Relaxed crystal structures

RbCaVO4 (P21/m), relaxed in r2SCAN:
{"group": "P2_1/m", "cell": {"a": 5.806, "b": 5.866, "c": 7.511, "beta": 106.84}, "sites": [["Rb", "2e", 0.211, 0.25, 0.4338], ["Ca", "2e", 0.2911, 0.25, 0.9544], ["V", "2e", 0.7491, 0.25, 0.8398], ["O", "2e", 0.929, 0.25, 0.6955], ["O", "2e", 0.9403, 0.25, 0.0572], ["O", "4f", 0.4432, 0.5207, 0.1852]]}

CaCo2O4 (P4122), relaxed in r2SCAN:
{"group": "P4_122", "cell": {"a": 5.895, "c": 8.359}, "sites": [["Ca", "4a", 0, 0.728, 0], ["Co", "4a", 0, 0.2508, 0], ["Co", "4b", 0.5, 0.2543, 0], ["O", "8d", 0.2487, 0.0327, 0.981], ["O", "8d", 0.2526, 0.4589, 0.9815]]}

Ca3ZrGe3TeO14 (R-3m), relaxed in r2SCAN:
{"group": "R-3m", "cell": {"a": 6.938, "c": 17.633}, "sites": [["Ca", "9e", 0.5, 0, 0], ["Zr", "3b", 0, 0, 0.5], ["Ge", "9d", 0.5, 0, 0.5], ["Te", "3a", 0, 0, 0], ["O", "6c", 0, 0, 0.3868], ["O", "18h", 0.5306, 0.4694, 0.1461], ["O", "18h", 0.1344, 0.8656, 0.9414]]}

Ca5Zr3Ge7TeO28 (P2/m), relaxed in r2SCAN:
{"group": "P2/m", "cell": {"a": 7.035, "b": 6.887, "c": 9.892, "beta": 88.91}, "sites": [["Ca", "1b", 0, 0.5, 0], ["Ca", "4o", 0.7493, 0.2573, 0.2539], ["Zr", "1e", 0.5, 0.5, 0], ["Zr", "1c", 0, 0, 0.5], ["Zr", "1g", 0.5, 0, 0.5], ["Te", "1a", 0, 0, 0], ["Ge", "1d", 0.5, 0, 0], ["Ge", "1f", 0, 0.5, 0.5], ["Ge", "1h", 0.5, 0.5, 0.5], ["Ge", "4o", 0.2573, 0.2514, 0.2543], ["O", "2m", 0.2534, 0, 0.3313], ["O", "2m", 0.2508, 0, 0.9216], ["O", "4o", 0.4443, 0.205, 0.1195], ["O", "4o", 0.0538, 0.2006, 0.1276], ["O", "2n", 0.2487, 0.5, 0.5714], ["O", "2n", 0.2659, 0.5, 0.1815], ["O", "4o", 0.4517, 0.2851, 0.3815], ["O", "4o", 0.0545, 0.2874, 0.3804], ["O", "2m", 0.2472, 0, 0.6049], ["O", "2n", 0.2699, 0.5, 0.8869]]}

Ca5Zr3Ge7TeO28 (Pm), no spin, relaxed in r2SCAN:
{"group": "Pm", "cell": {"a": 7.048, "b": 6.883, "c": 9.922, "beta": 88.97}, "sites": [["Ca", "1b", 0, 0.5, 0], ["Ca", "2c", 0.743, 0.2565, 0.2514], ["Ca", "2c", 0.2446, 0.2571, 0.7427], ["Zr", "1b", 0.502, 0.5, 0.9927], ["Zr", "1a", 0.0213, 0, 0.4785], ["Zr", "1a", 0.52, 0, 0.5153], ["Te", "1a", -0.0017, 0, -0.0016], ["Ge", "1a", 0.4976, 0, -0.0025], ["Ge", "1b", -0.0045, 0.5, 0.4998], ["Ge", "1b", 0.4961, 0.5, 0.4955], ["Ge", "2c", 0.2578, 0.253, 0.2505], ["Ge", "2c", 0.7433, 0.2522, 0.7448], ["O", "1a", 0.2357, 0, 0.3208], ["O", "1a", 0.7271, 0, 0.6742], ["O", "1a", 0.2487, 0, 0.919], ["O", "1a", 0.7474, 0, 0.0757], ["O", "2c", 0.4428, 0.2038, 0.1175], ["O", "2c", 0.5541, 0.2074, 0.8797], ["O", "2c", 0.0511, 0.2026, 0.124], ["O", "2c", 0.9444, 0.1997, 0.8698], ["O", "1b", 0.2463, 0.5, 0.5689], ["O", "1b", 0.7491, 0.5, 0.4258], ["O", "1b", 0.2636, 0.5, 0.1782], ["O", "1b", 0.7331, 0.5, 0.8178], ["O", "2c", 0.4495, 0.2831, 0.3791], ["O", "2c", 0.5484, 0.2878, 0.6171], ["O", "2c", 0.0548, 0.2889, 0.3778], ["O", "2c", 0.9433, 0.2862, 0.618], ["O", "1a", 0.2517, 0, 0.5991], ["O", "1a", 0.7569, 0, 0.3954], ["O", "1b", 0.2674, 0.5, 0.8839], ["O", "1b", 0.727, 0.5, 0.1106]]}

Ca5Zr3Ge7TeO28 (Pm), relaxed in r2SCAN:
{"group": "Pm", "cell": {"a": 7.05, "b": 6.894, "c": 9.934, "beta": 90.64}, "sites": [["Ca", "1b", 0, 0.5, 0], ["Ca", "2c", 0.7443, 0.2569, 0.2497], ["Ca", "2c", 0.2326, 0.2564, 0.7403], ["Zr", "1b", 0.5076, 0.5, 0.981], ["Zr", "1a", 0.0201, 0, 0.4729], ["Zr", "1a", 0.5125, 0, 0.5101], ["Ge", "1a", 0.9935, 0, 0.9956], ["Te", "1a", 0.4925, 0, 0.9955], ["Ge", "1b", 0.9913, 0.5, 0.4965], ["Ge", "1b", 0.4916, 0.5, 0.4925], ["Ge", "2c", 0.2393, 0.2541, 0.2466], ["Ge", "2c", 0.7534, 0.2508, 0.7405], ["O", "1a", 0.2359, 0, 0.321], ["O", "1a", 0.7189, 0, 0.6738], ["O", "1a", 0.2464, 0, 0.9154], ["O", "1a", 0.7407, 0, 0.073], ["O", "2c", 0.4392, 0.2073, 0.1164], ["O", "2c", 0.5489, 0.2101, 0.8751], ["O", "2c", 0.0476, 0.1979, 0.1204], ["O", "2c", 0.9395, 0.1974, 0.8684], ["O", "1b", 0.2426, 0.5, 0.5661], ["O", "1b", 0.7441, 0.5, 0.4225], ["O", "1b", 0.2551, 0.5, 0.1765], ["O", "1b", 0.7255, 0.5, 0.8141], ["O", "2c", 0.4412, 0.2841, 0.3749], ["O", "2c", 0.5483, 0.2879, 0.6141], ["O", "2c", 0.0462, 0.2882, 0.3757], ["O", "2c", 0.9427, 0.2863, 0.6135], ["O", "1a", 0.2487, 0, 0.598], ["O", "1a", 0.7504, 0, 0.3943], ["O", "1b", 0.2643, 0.5, 0.8814], ["O", "1b", 0.7231, 0.5, 0.1083]]}

Ca5Zr3Ge6SiTeO28 (Pm), relaxed in r2SCAN:
{"group": "Pm", "cell": {"a": 7.007, "b": 6.849, "c": 9.887, "beta": 89.27}, "sites": [["Ca", "1b", 0, 0.5, 0], ["Ca", "2c", 0.7419, 0.2587, 0.2531], ["Ca", "2c", 0.2468, 0.2587, 0.7417], ["Zr", "1b", 0.5022, 0.5, 0.9926], ["Zr", "1a", 0.018, 0, 0.4807], ["Zr", "1a", 0.5126, 0, 0.5097], ["Te", "1a", 0.998, 0, 0.9982], ["Ge", "1a", 0.4979, 0, 0.9978], ["Ge", "1b", 0.9956, 0.5, 0.4997], ["Si", "1b", 0.4965, 0.5, 0.4964], ["Ge", "2c", 0.2589, 0.2549, 0.2522], ["Ge", "2c", 0.7407, 0.2534, 0.7425], ["O", "1a", 0.2496, 0, 0.3278], ["O", "1a", 0.7214, 0, 0.671], ["O", "1a", 0.249, 0, 0.9192], ["O", "1a", 0.7469, 0, 0.0758], ["O", "2c", 0.4445, 0.2042, 0.1192], ["O", "2c", 0.5522, 0.2078, 0.8783], ["O", "2c", 0.052, 0.2008, 0.1258], ["O", "2c", 0.9433, 0.1999, 0.8693], ["O", "1b", 0.2543, 0.5, 0.5635], ["O", "1b", 0.7409, 0.5, 0.4317], ["O", "1b", 0.2604, 0.5, 0.1767], ["O", "1b", 0.7341, 0.5, 0.818], ["O", "2c", 0.4489, 0.2973, 0.3822], ["O", "2c", 0.5477, 0.2978, 0.6128], ["O", "2c", 0.0518, 0.2877, 0.3772], ["O", "2c", 0.9452, 0.2851, 0.6179], ["O", "1a", 0.2504, 0, 0.6013], ["O", "1a", 0.7537, 0, 0.3941], ["O", "1b", 0.2662, 0.5, 0.8837], ["O", "1b", 0.7284, 0.5, 0.111]]}

Ca5Hf3Ge6SiTeO28 (Pm), relaxed in r2SCAN:
{"group": "Pm", "cell": {"a": 7.005, "b": 6.824, "c": 9.889, "beta": 89.28}, "sites": [["Ca", "1b", 0, 0.5, 0], ["Ca", "2c", 0.7398, 0.2582, 0.2522], ["Ca", "2c", 0.2443, 0.2583, 0.7403], ["Hf", "1b", 0.5033, 0.5, 0.9891], ["Hf", "1a", 0.0219, 0, 0.4755], ["Hf", "1a", 0.5151, 0, 0.5119], ["Te", "1a", 0.9966, 0, 0.9972], ["Ge", "1a", 0.4962, 0, 0.9972], ["Ge", "1b", 0.9932, 0.5, 0.4988], ["Si", "1b", 0.4946, 0.5, 0.4953], ["Ge", "2c", 0.2584, 0.2552, 0.2507], ["Ge", "2c", 0.7392, 0.2532, 0.7418], ["O", "1a", 0.2456, 0, 0.3247], ["O", "1a", 0.7119, 0, 0.6735], ["O", "1a", 0.2476, 0, 0.918], ["O", "1a", 0.7455, 0, 0.0749], ["O", "2c", 0.4433, 0.2052, 0.1178], ["O", "2c", 0.5509, 0.2104, 0.8789], ["O", "2c", 0.0506, 0.2013, 0.1246], ["O", "2c", 0.9417, 0.2, 0.868], ["O", "1b", 0.2521, 0.5, 0.5625], ["O", "1b", 0.7393, 0.5, 0.4306], ["O", "1b", 0.2596, 0.5, 0.1755], ["O", "1b", 0.7313, 0.5, 0.8174], ["O", "2c", 0.4476, 0.2955, 0.3818], ["O", "2c", 0.5461, 0.297, 0.6116], ["O", "2c", 0.0509, 0.2867, 0.3764], ["O", "2c", 0.9429, 0.2823, 0.6163], ["O", "1a", 0.2504, 0, 0.5979], ["O", "1a", 0.7541, 0, 0.3961], ["O", "1b", 0.2654, 0.5, 0.8828], ["O", "1b", 0.7267, 0.5, 0.1096]]}

Ca5Zr3Ge6SiTeO28 (P1), relaxed in r2SCAN:
{"group": "P1", "cell": {"a": 7.027, "b": 6.855, "c": 9.88, "alpha": 89.79, "beta": 89.01, "gamma": 90.04}, "sites": [["Ca", "1a", 0, 0.5, 0], ["Ca", "1a", 0.7406, 0.2566, 0.2503], ["Ca", "1a", 0.735, 0.7442, 0.2489], ["Ca", "1a", 0.2332, 0.2586, 0.7401], ["Ca", "1a", 0.2438, 0.7442, 0.7415], ["Zr", "1a", 0.506, 0.4903, 0.984], ["Zr", "1a", 0.0197, -0.0099, 0.4756], ["Zr", "1a", 0.5212, 0.0116, 0.5189], ["Te", "1a", 0.9931, 0.0007, 0.995], ["Ge", "1a", 0.495, -0.0014, 0.9945], ["Ge", "1a", 0.9893, 0.4971, 0.5001], ["Ge", "1a", 0.4934, 0.5033, 0.4954], ["Ge", "1a", 0.254, 0.2524, 0.2496], ["Ge", "1a", 0.2552, 0.7454, 0.2473], ["Si", "1a", 0.7394, 0.2534, 0.7436], ["Ge", "1a", 0.7412, 0.7491, 0.7432], ["O", "1a", 0.2306, -0.0013, 0.317], ["O", "1a", 0.7251, 0.0109, 0.6797], ["O", "1a", 0.2447, 0.0037, 0.9148], ["O", "1a", 0.743, -0.0009, 0.0739], ["O", "1a", 0.4399, 0.2047, 0.1136], ["O", "1a", 0.4393, 0.7966, 0.1151], ["O", "1a", 0.5597, 0.2059, 0.8737], ["O", "1a", 0.5519, 0.7893, 0.8774], ["O", "1a", 0.0464, 0.2026, 0.1212], ["O", "1a", 0.0474, 0.7976, 0.1212], ["O", "1a", 0.9317, 0.1988, 0.8645], ["O", "1a", 0.9415, 0.7965, 0.868], ["O", "1a", 0.2426, 0.4997, 0.5693], ["O", "1a", 0.7449, 0.5008, 0.424], ["O", "1a", 0.2568, 0.4981, 0.1771], ["O", "1a", 0.7292, 0.492, 0.81], ["O", "1a", 0.4465, 0.2808, 0.3809], ["O", "1a", 0.445, 0.7145, 0.3766], ["O", "1a", 0.5529, 0.2926, 0.6216], ["O", "1a", 0.547, 0.7183, 0.6154], ["O", "1a", 0.0505, 0.2864, 0.3793], ["O", "1a", 0.0512, 0.7089, 0.3758], ["O", "1a", 0.9289, 0.2948, 0.6247], ["O", "1a", 0.9397, 0.7202, 0.6143], ["O", "1a", 0.2492, 0.0031, 0.5976], ["O", "1a", 0.7534, -0.0006, 0.3952], ["O", "1a", 0.265, 0.4986, 0.8819], ["O", "1a", 0.7246, 0.4999, 0.1081]]}

Ca5Zr3Ge6SiTeO28 (P1), relaxed in r2SCAN:
{"group": "P1", "cell": {"a": 7.17, "b": 7.188, "c": 11.207, "alpha": 99.34, "beta": 99.13, "gamma": 60.79}, "sites": [["Ca", "1a", 0.247, 0.496, 0.495], ["Ca", "1a", 0.4996, 0.7495, 0.0171], ["Ca", "1a", 0.7471, 0.4976, 0.4796], ["Ca", "1a", 0.5038, 0.2438, 0.9911], ["Ca", "1a", 0.0008, 0.2437, 0.9834], ["Zr", "1a", 0.759, -0.0033, 0.5198], ["Zr", "1a", -0.0114, 0.7678, 0.0282], ["Zr", "1a", 0.2512, -0.0191, 0.4635], ["Te", "1a", 0.1348, 0.3586, 0.7434], ["Ge", "1a", 0.6255, 0.878, 0.747], ["Ge", "1a", 0.8639, 0.6399, 0.25], ["Ge", "1a", 0.3884, 0.1059, 0.2444], ["Si", "1a", 0.3639, 0.5147, 0.2492], ["Ge", "1a", 0.6139, 0.4712, 0.7458], ["Ge", "1a", 0.8748, 0.1393, 0.2486], ["Ge", "1a", 0.1255, 0.8619, 0.7477], ["O", "1a", 0.1856, 0.4423, 0.2742], ["O", "1a", 0.5779, 0.8253, 0.227], ["O", "1a", 0.8172, 0.5539, 0.7165], ["O", "1a", 0.428, 0.1632, 0.7759], ["O", "1a", 0.3261, 0.595, 0.116], ["O", "1a", 0.3889, 0.6491, 0.3787], ["O", "1a", 0.6426, 0.4079, 0.8903], ["O", "1a", 0.6033, 0.3456, 0.5999], ["O", "1a", 0.1224, 0.2846, 0.5714], ["O", "1a", 0.707, 0.8695, 0.9097], ["O", "1a", 0.8829, 0.7077, 0.4232], ["O", "1a", 0.3284, 0.1136, 0.083], ["O", "1a", 0.2115, 0.5615, 0.7067], ["O", "1a", 0.4371, 0.7606, 0.7634], ["O", "1a", 0.8075, 0.4248, 0.2769], ["O", "1a", 0.5597, 0.2576, 0.2407], ["O", "1a", 0.5472, 0.8692, 0.5786], ["O", "1a", 0.1298, 0.4571, 0.9083], ["O", "1a", 0.4531, 0.1217, 0.4166], ["O", "1a", 0.8752, 0.5774, 0.0839], ["O", "1a", 0.8898, 0.1201, 0.4165], ["O", "1a", 0.8582, 0.1052, 0.0829], ["O", "1a", 0.1241, 0.8714, 0.5806], ["O", "1a", 0.1344, 0.8567, 0.9094], ["O", "1a", 0.0459, 0.1614, 0.7736], ["O", "1a", 0.8331, 0.9339, 0.7042], ["O", "1a", 0.9488, 0.8427, 0.2221], ["O", "1a", 0.1718, 0.0593, 0.2857]]}
